Relaxed structures: P31c Si3N4(10-10) on Pm-3m SrMnO3(110)

1 cell of Si3N4(10-10) on 1 of SrMnO3(110), with [0001] along [1-10]; the film is strained by −2.1% and −4.5% in the plane and +2.2% along its normal. The learned potential PET-MAD placed the film on the substrate, for up to three pairs of terminations. DFT then relaxed up to 6 Å on each side of the interface, with the rest of the substrate held and the rest of the film rigid, and the same atoms of each slab alone.

The interface (18 Mn, 48 N, 54 O, 36 Si and 18 Sr atoms), relaxed in r2SCAN+rVV10:
174
Lattice="5.358 0 0 0 7.5774 0 0 0 60.48" pbc="T T F"
O 4.061 3.787 7.617
O 4.062 7.577 7.617
Sr 2.812 1.896 8.583
Sr 2.813 5.684 8.581
O 0.251 1.893 8.783
O 0.25 5.68 8.781
Mn 5.282 0.001 8.858
Mn 5.282 3.79 8.857
O 1.516 3.788 9.903
O 1.517 7.576 9.901
O 4.161 -0.001 10.295
O 4.161 3.789 10.295
Mn 2.702 0 11.444
O 2.689 1.894 11.444
Mn 2.701 3.789 11.443
O 2.688 5.683 11.445
Sr 0.047 1.895 11.482
Sr 0.048 5.682 11.481
O 1.307 0 12.736
O 1.307 3.788 12.737
O 3.979 0.001 12.865
O 3.979 3.789 12.864
Mn 0 0 14.147
O 0 1.894 14.147
Sr 2.679 1.894 14.147
Mn 0 3.789 14.147
O 0 5.683 14.147
Sr 2.679 5.683 14.147
O 1.339 0 15.487
O 4.019 0 15.487
O 1.339 3.789 15.487
O 4.019 3.789 15.487
Mn 2.679 0 16.826
Sr 0 1.894 16.826
O 2.679 1.894 16.826
Mn 2.679 3.789 16.826
Sr 0 5.683 16.826
O 2.679 5.683 16.826
O 1.339 0 18.166
O 4.019 0 18.166
O 1.339 3.789 18.166
O 4.019 3.789 18.166
Mn 0 0 19.505
O 0 1.894 19.505
Sr 2.679 1.894 19.505
Mn 0 3.789 19.505
O 0 5.683 19.505
Sr 2.679 5.683 19.505
O 1.339 0 20.845
O 4.019 0 20.845
O 1.339 3.789 20.845
O 4.019 3.789 20.845
Mn 2.679 0 22.184
Sr 0 1.894 22.184
O 2.679 1.894 22.184
Mn 2.679 3.789 22.184
Sr 0 5.683 22.184
O 2.679 5.683 22.184
O 1.339 0 23.524
O 4.019 0 23.524
O 1.339 3.789 23.524
O 4.019 3.789 23.524
Mn 0 0 24.863
O 0 1.894 24.863
Sr 2.679 1.894 24.863
Mn 0 3.789 24.863
O 0 5.683 24.863
Sr 2.679 5.683 24.863
O 1.318 3.81 26.224
O 3.998 3.824 26.191
O 3.963 7.542 26.164
O 1.282 7.566 26.254
O 2.69 1.899 27.429
Sr 0.058 1.893 27.492
Mn 2.689 3.783 27.538
Sr 0.001 5.697 27.492
Mn 2.73 0.016 27.57
O 2.647 5.687 27.595
O 4.124 0.092 28.791
O 4.069 3.744 28.84
O 1.365 3.635 28.983
O 1.442 0.148 29.105
Sr 2.959 1.936 29.947
O 0.054 5.689 29.965
Sr 2.742 5.617 30.075
Mn 0.001 3.933 30.37
Mn 0.166 7.435 30.501
O 0.146 1.901 31.024
O 3.989 7.196 31.512
O 3.94 4.145 31.7
N 1.135 4.086 31.795
N 1.337 6.897 31.935
N 2.593 1.803 32.206
Si 1.095 2.437 32.359
Si 2.799 0.197 32.472
Si 1.038 5.448 32.846
Si 3.768 4.331 33.351
N 2.417 5.274 33.819
N 5.082 5.299 33.905
N 3.035 0.22 34.147
N 0.95 2.268 34.073
N 3.737 2.999 34.446
Si 2.536 1.793 34.636
Si 2.624 6.453 35.085
Si 5.195 2.684 35.281
Si 5.29 5.527 35.617
N 1.142 6.674 35.923
N 0.29 3.995 36.291
N 3.796 6.093 36.253
N 4.967 1.416 36.416
N 2.3 1.495 36.372
Si 0.98 0.535 36.856
Si 3.617 1.543 37.436
Si 5.298 3.813 37.974
Si 3.662 6.23 37.958
N 3.808 3.016 38.27
N 5.031 5.408 38.537
N 0.976 0.249 38.58
N 3.657 0.249 38.581
N 2.352 5.405 38.623
N 1.129 3.018 38.895
Si 2.62 3.814 39.19
Si 0.985 6.23 39.204
Si 0.978 1.535 39.718
Si 3.668 0.523 40.292
N 2.33 1.44 40.752
N 5.018 1.448 40.776
N 2.936 4.01 40.873
N 1.093 6.143 40.926
N 3.789 6.688 41.249
Si 2.577 5.541 41.547
Si 2.585 2.692 41.91
Si 5.261 6.481 42.104
Si 5.259 1.751 42.466
N 1.112 2.899 42.765
N 0.255 0.222 43.144
N 3.774 2.354 43.088
N 2.337 5.238 43.237
N 5.005 5.225 43.259
Si 0.987 4.312 43.721
Si 3.656 5.324 44.295
Si 5.298 0.024 44.826
Si 3.662 2.442 44.809
N 3.808 6.805 45.122
N 5.031 1.619 45.389
N 0.976 4.038 45.432
N 3.657 4.038 45.433
N 2.352 1.617 45.475
N 1.129 6.807 45.747
Si 2.62 0.026 46.042
Si 0.985 2.442 46.056
Si 0.978 5.324 46.57
Si 3.718 4.29 47.15
N 2.356 5.207 47.562
N 5.046 5.238 47.649
N 2.951 0.244 47.706
N 1.089 2.39 47.789
N 3.886 2.881 48.095
Si 2.607 1.813 48.335
Si 2.581 6.473 48.676
Si 5.303 2.618 49.098
Si 5.265 5.539 49.338
N 1.141 6.686 49.576
N 3.736 6.124 49.858
N 2.338 1.72 49.985
N 0.124 4.019 50.144
N 5.059 1.293 50.314
Si 1.25 0.526 50.553
Si 3.545 1.581 51.226
Si 3.517 6.418 51.52
Si 4.696 4.061 51.716
N 2.532 0.163 51.832
N 3.801 2.83 52.263
N 4.596 5.588 52.388

The strained slab of P31c Si3N4(10-10) alone (48 N and 36 Si atoms), relaxed in r2SCAN+rVV10:
84
Lattice="5.358 0 0 0 7.5774 0 0 0 34.56" pbc="T T F"
N 1.981 1.777 6.891
N 1.208 6.596 7.001
N 5.292 3.949 7.452
Si 2.078 0.258 7.563
Si 0.912 2.622 7.758
Si 0.94 5.362 8.055
Si 4.009 4.303 8.718
N 2.462 5.074 8.958
N 2.875 0.218 9.126
N 5.09 5.504 9.297
N 1.145 2.335 9.421
N 3.905 2.879 9.687
Si 2.668 1.738 9.944
Si 2.705 6.398 10.18
Si 5.343 2.677 10.603
Si 0.003 5.595 10.95
N 1.287 6.659 11.184
N 3.843 6.174 11.494
N 2.458 1.437 11.633
N 0.335 4.026 11.578
N 5.119 1.41 11.719
Si 1.125 0.495 12.132
Si 3.749 1.521 12.722
Si 0.01 3.805 13.245
Si 3.732 6.222 13.229
N 3.878 3.008 13.542
N 5.101 5.399 13.809
N 1.046 0.241 13.851
N 3.727 0.241 13.853
N 2.422 5.397 13.894
N 1.199 3.01 14.166
Si 2.69 3.806 14.461
Si 1.054 6.222 14.475
Si 1.048 1.527 14.989
Si 3.738 0.515 15.563
N 2.4 1.432 16.023
N 5.088 1.44 16.047
N 3.006 4.002 16.144
N 1.163 6.135 16.197
N 3.859 6.68 16.52
Si 2.647 5.532 16.819
Si 2.655 2.683 17.182
Si 5.331 6.473 17.375
Si 5.329 1.743 17.737
N 1.182 2.891 18.036
N 0.325 0.214 18.415
N 3.844 2.346 18.36
N 2.406 5.23 18.509
N 5.075 5.217 18.53
Si 1.057 4.304 18.992
Si 3.726 5.316 19.567
Si 0.01 0.016 20.098
Si 3.732 2.433 20.081
N 3.878 6.797 20.393
N 2.422 1.609 20.746
N 5.101 1.611 20.661
N 1.046 4.03 20.703
N 3.727 4.03 20.704
N 1.199 6.799 21.018
Si 2.69 0.018 21.313
Si 1.054 2.434 21.327
Si 1.048 5.316 21.841
Si 3.788 4.282 22.421
N 2.426 5.199 22.834
N 5.116 5.23 22.921
N 3.021 0.236 22.977
N 1.159 2.381 23.06
N 3.956 2.873 23.366
Si 2.677 1.804 23.606
Si 2.651 6.465 23.947
Si 0.015 2.61 24.369
Si 5.335 5.531 24.61
N 1.211 6.678 24.848
N 3.806 6.116 25.129
N 2.408 1.711 25.257
N 0.194 4.01 25.416
N 5.129 1.285 25.585
Si 1.32 0.518 25.824
Si 3.615 1.573 26.498
Si 3.587 6.41 26.791
Si 4.766 4.053 26.987
N 2.602 0.155 27.103
N 3.871 2.822 27.534
N 4.666 5.579 27.66

The interface (18 Mn, 48 N, 54 O, 36 Si and 18 Sr atoms), relaxed in r2SCAN+rVV10:
174
Lattice="5.358 0 0 0 7.5774 0 0 0 60.48" pbc="T T F"
O 4.061 3.787 7.664
O 4.062 7.577 7.664
Sr 2.812 1.896 8.63
Sr 2.813 5.684 8.628
O 0.251 1.893 8.83
O 0.25 5.68 8.828
Mn 5.282 0.001 8.905
Mn 5.282 3.79 8.904
O 1.517 7.576 9.948
O 1.516 3.788 9.95
O 4.161 -0.001 10.342
O 4.161 3.789 10.342
Mn 2.702 0 11.491
Sr 0.047 1.895 11.528
O 2.689 1.894 11.49
Mn 2.701 3.789 11.49
Sr 0.048 5.682 11.528
O 2.688 5.683 11.492
O 1.307 0 12.783
O 1.307 3.788 12.783
O 3.979 0.001 12.912
O 3.979 3.789 12.911
Mn 0 0 14.194
O 0 1.894 14.194
Sr 2.679 1.894 14.194
Mn 0 3.789 14.194
O 0 5.683 14.194
Sr 2.679 5.683 14.194
O 1.339 0 15.534
O 4.019 0 15.534
O 1.339 3.789 15.534
O 4.019 3.789 15.534
Mn 2.679 0 16.873
Sr 0 1.894 16.873
O 2.679 1.894 16.873
Mn 2.679 3.789 16.873
Sr 0 5.683 16.873
O 2.679 5.683 16.873
O 1.339 0 18.213
O 4.019 0 18.213
O 1.339 3.789 18.213
O 4.019 3.789 18.213
Mn 0 0 19.552
O 0 1.894 19.552
Sr 2.679 1.894 19.552
Mn 0 3.789 19.552
O 0 5.683 19.552
Sr 2.679 5.683 19.552
O 1.339 0 20.892
O 4.019 0 20.892
O 1.339 3.789 20.892
O 4.019 3.789 20.892
Mn 2.679 0 22.231
Sr 0 1.894 22.231
O 2.679 1.894 22.231
Mn 2.679 3.789 22.231
Sr 0 5.683 22.231
O 2.679 5.683 22.231
O 1.339 0 23.571
O 4.019 0 23.571
O 1.339 3.789 23.571
O 4.019 3.789 23.571
Mn 0 0 24.91
O 0 1.894 24.91
Sr 2.679 1.894 24.91
Mn 0 3.789 24.91
O 0 5.683 24.91
Sr 2.679 5.683 24.91
O 4.008 3.826 26.19
O 3.972 7.533 26.193
O 1.295 0.008 26.333
O 1.321 3.783 26.303
O 2.769 1.889 27.46
Sr 0.02 5.657 27.508
Mn 2.683 0.044 27.579
Sr 0.048 1.929 27.579
Mn 2.672 3.738 27.631
O 2.636 5.692 27.636
O 4.213 3.816 28.741
O 4.176 7.545 28.753
O 1.52 0.166 29.114
O 1.545 3.644 29.072
Mn 5.317 0.039 30.066
O 0.204 5.709 30.141
Sr 2.692 5.661 30.137
Mn 5.198 3.786 30.209
O 5.347 1.873 30.436
O 3.986 3.981 31.378
O 3.952 7.383 31.392
Sr 2.578 2.075 31.535
Si 4.482 7 32.871
N 0.779 6.594 33.18
N 1.493 3.776 33.303
N 4.709 0.927 33.733
Si 1.793 5.333 33.694
N 3.391 6.016 33.675
N 2.09 1.409 34.032
Si 0.852 0.366 34.309
Si 1.818 3.061 34.832
Si 3.54 1.247 34.89
Si 3.511 5.963 35.394
N 2.003 5.145 35.533
N 3.387 2.776 35.593
N 0.843 7.515 35.996
N 3.527 7.54 36.041
N 0.683 2.674 36.139
N 4.774 5.122 36.064
Si 4.576 3.501 36.537
Si 0.843 5.897 36.549
Si 0.884 1.257 37.089
Si 3.561 0.239 37.715
N 4.918 1.131 38.157
N 2.206 1.171 38.163
N 4.306 3.693 38.244
N 0.816 5.787 38.28
N 3.448 6.378 38.63
Si 4.66 5.231 38.929
Si 4.652 2.381 39.292
Si 1.976 6.171 39.486
Si 1.978 1.441 39.847
N 0.767 2.59 40.146
N 3.463 2.044 40.47
N 1.624 7.489 40.525
N 2.232 4.915 40.64
N 4.901 4.928 40.619
Si 0.892 4.002 41.102
Si 3.581 5.014 41.677
Si 3.575 2.132 42.191
Si 1.939 7.292 42.208
N 3.429 6.495 42.504
N 2.206 1.309 42.771
N 0.903 3.728 42.813
N 3.58 3.728 42.815
N 4.885 1.307 42.856
N 0.75 6.497 43.128
Si 0.895 2.132 43.437
Si 4.617 7.293 43.424
Si 0.901 5.014 43.951
Si 3.569 4.002 44.525
N 2.219 4.927 45.009
N 4.907 4.918 44.985
N 4.301 7.489 45.106
N 0.786 2.045 45.159
N 3.448 2.589 45.482
Si 4.66 1.442 45.781
Si 4.652 6.17 46.144
Si 1.976 2.383 46.337
Si 1.978 5.23 46.699
N 0.767 6.378 46.998
N 3.463 5.833 47.322
N 2.242 1.119 47.443
N 1.624 3.7 47.377
N 4.896 1.172 47.462
Si 0.889 0.24 47.914
Si 3.559 1.248 48.511
Si 3.535 5.923 49.044
Si 1.901 3.504 49.095
N 3.367 2.66 49.44
N 2.127 5.131 49.553
N 3.525 7.529 49.615
N 0.886 7.566 49.597
N 4.725 5.205 50
N 0.72 2.792 50.067
Si 0.84 5.971 50.164
Si 0.88 1.264 50.762
Si 4.447 2.939 50.805
Si 3.587 0.355 51.298
N 4.797 1.38 51.592
Si 4.441 5.214 51.828
N 2.047 0.857 51.93
N 0.712 5.886 51.962
N 3.89 3.751 52.139
N 3.516 6.532 52.352
Si 1.893 6.86 52.526

The strained slab of P31c Si3N4(10-10) alone (48 N and 36 Si atoms), relaxed in r2SCAN+rVV10:
84
Lattice="5.358 0 0 0 7.5774 0 0 0 33.6" pbc="T T F"
Si 4.451 6.805 7.107
N 0.711 6.485 7.239
N 1.097 3.701 7.44
N 3.266 5.83 7.624
N 4.596 0.802 7.681
Si 1.641 5.168 7.763
N 1.992 1.345 8.004
Si 0.789 0.312 8.3
Si 3.43 1.224 8.845
Si 1.642 2.908 8.796
Si 3.395 5.933 9.431
N 3.265 2.752 9.538
N 1.913 5.165 9.58
N 0.716 7.489 9.987
N 3.429 7.526 10.012
N 0.55 2.618 10.149
N 4.671 5.092 10.054
Si 4.447 3.464 10.511
Si 0.727 5.879 10.557
Si 0.748 1.212 11.093
Si 3.433 0.207 11.698
N 2.08 1.135 12.151
N 4.789 1.084 12.163
N 4.176 3.658 12.223
N 0.681 5.761 12.278
N 3.316 6.344 12.617
Si 4.528 5.197 12.916
Si 4.52 2.348 13.279
Si 1.844 6.138 13.472
Si 1.846 1.407 13.834
N 0.635 2.556 14.133
N 3.331 2.01 14.457
N 1.492 7.455 14.512
N 2.1 4.882 14.627
N 4.768 4.895 14.606
Si 0.76 3.968 15.089
Si 3.449 4.981 15.664
Si 3.443 2.098 16.178
Si 1.807 7.258 16.195
N 3.296 6.461 16.491
N 2.073 1.275 16.758
N 4.753 1.273 16.843
N 0.771 3.695 16.8
N 3.448 3.695 16.802
N 0.617 6.463 17.115
Si 0.762 2.098 17.424
Si 4.485 7.259 17.411
Si 0.768 4.98 17.938
Si 3.437 3.968 18.512
N 2.087 4.893 18.996
N 4.775 4.885 18.972
N 0.654 2.011 19.146
N 4.169 7.455 19.093
N 3.316 2.555 19.469
Si 4.528 1.408 19.768
Si 4.52 6.136 20.131
Si 1.844 2.349 20.324
Si 1.846 5.196 20.686
N 0.635 6.344 20.985
N 3.331 5.799 21.309
N 2.109 1.085 21.43
N 4.764 1.138 21.449
N 1.492 3.667 21.364
Si 0.756 0.206 21.901
Si 3.427 1.214 22.498
Si 3.403 5.889 23.031
Si 1.768 3.47 23.081
N 3.235 2.626 23.427
N 1.994 5.098 23.54
N 0.754 7.532 23.584
N 3.393 7.495 23.602
N 4.593 5.171 23.987
N 0.588 2.758 24.054
Si 0.708 5.937 24.151
Si 0.748 1.23 24.749
Si 4.315 2.905 24.792
Si 3.455 0.321 25.285
N 4.665 1.346 25.579
Si 4.309 5.18 25.815
N 1.915 0.823 25.917
N 0.579 5.852 25.949
N 3.758 3.717 26.126
N 3.384 6.498 26.339
Si 1.76 6.826 26.513
